Computed properties of Ti3SnN (Cmcm)

This crystal was modelled from Ti3GeN (Cmcm; itself a constructed crystal) by replacing Ge by Sn.

Method
Structure relaxed by r2SCAN in our DFT code. Also run on that structure: the hybrid HISS+SOC (our DFT code). Relaxed separately: the hybrid HSE06 (our DFT code) and PBEsol (our DFT code).

Computing times, on virtual CPUs of a shared AMD EPYC server
Method | k-points | One run
r2SCAN (our DFT code) | 10×10×4 | 83 s on 1 CPU
r2SCAN (GPAW) | 10×10×4 | not given
PBEsol (our DFT code) | 10×10×4 | 61 s on 1 CPU
OFR2 (VASP) | 10×10×4 | not given
r2SCAN+SOC (our DFT code) | 10×10×4 | 93 s on 2 CPUs
HISS+SOC (our DFT code) | 10×10×4 | 5.2 min on 16 CPUs
HSE06 (our DFT code) | 10×10×4 | 68 s on 8 CPUs
One run is the wall time to compute the 10-atom cell from scratch, at fixed geometry with those k-points, plus any analysis of its bands, orbitals and charges, which differs between methods.

HSE06 tends to make a metal's bands too wide and its moments too large, so a GGA is often nearer to measurement. HISS+SOC tends to make a metal's bands too wide and its moments too large, so a GGA is often nearer to measurement. HISS is a doubly range-separated hybrid on PBE, with exact exchange only at middle range. The density of states is a broadened average over interpolated bands, and can be 20% or more from the value at the Fermi level itself.

Structure
data_Ti3SnN
_symmetry_space_group_name_H-M 'Cmcm'
_symmetry_Int_Tables_number 63
_cell_length_a 3.123
_cell_length_b 11.369
_cell_length_c 8.422
_cell_angle_alpha 90
_cell_angle_beta 90
_cell_angle_gamma 90
loop_
_atom_site_label
_atom_site_fract_x
_atom_site_fract_y
_atom_site_fract_z
N1 0 0 0
Ti1 0 0.0302 0.75
Ti2 0 0.6154 0.0358
Sn1 0 0.2556 0.25

Stability
At 0 K, PBEsol finds no imaginary vibration at the zone centre.

Properties
Property | Method and value
Formation energy (eV/atom) | r2SCAN gives −1.086, HSE06 gives −1.055, PBEsol gives −1.118
Volume per atom (Å³) | r2SCAN gives 14.95, HSE06 gives 14.75, PBEsol gives 14.62
Bulk modulus (GPa) | PBEsol gives 150
Density of states within 0.4 eV of E_F (states/eV per atom) | r2SCAN gives 0.59, HSE06 gives 0.42, PBEsol gives 0.62, HISS+SOC gives 0.41
Shear modulus (GPa) | PBEsol gives 72
Debye temperature from elasticity (K) | PBEsol gives 460

It has no band gap in r2SCAN, and the states at the Fermi level are mainly Ti d. It has none in HISS+SOC or HSE06 either. The machine-learned potential SevenNet-0 disagrees on the shear modulus, giving 44 GPa.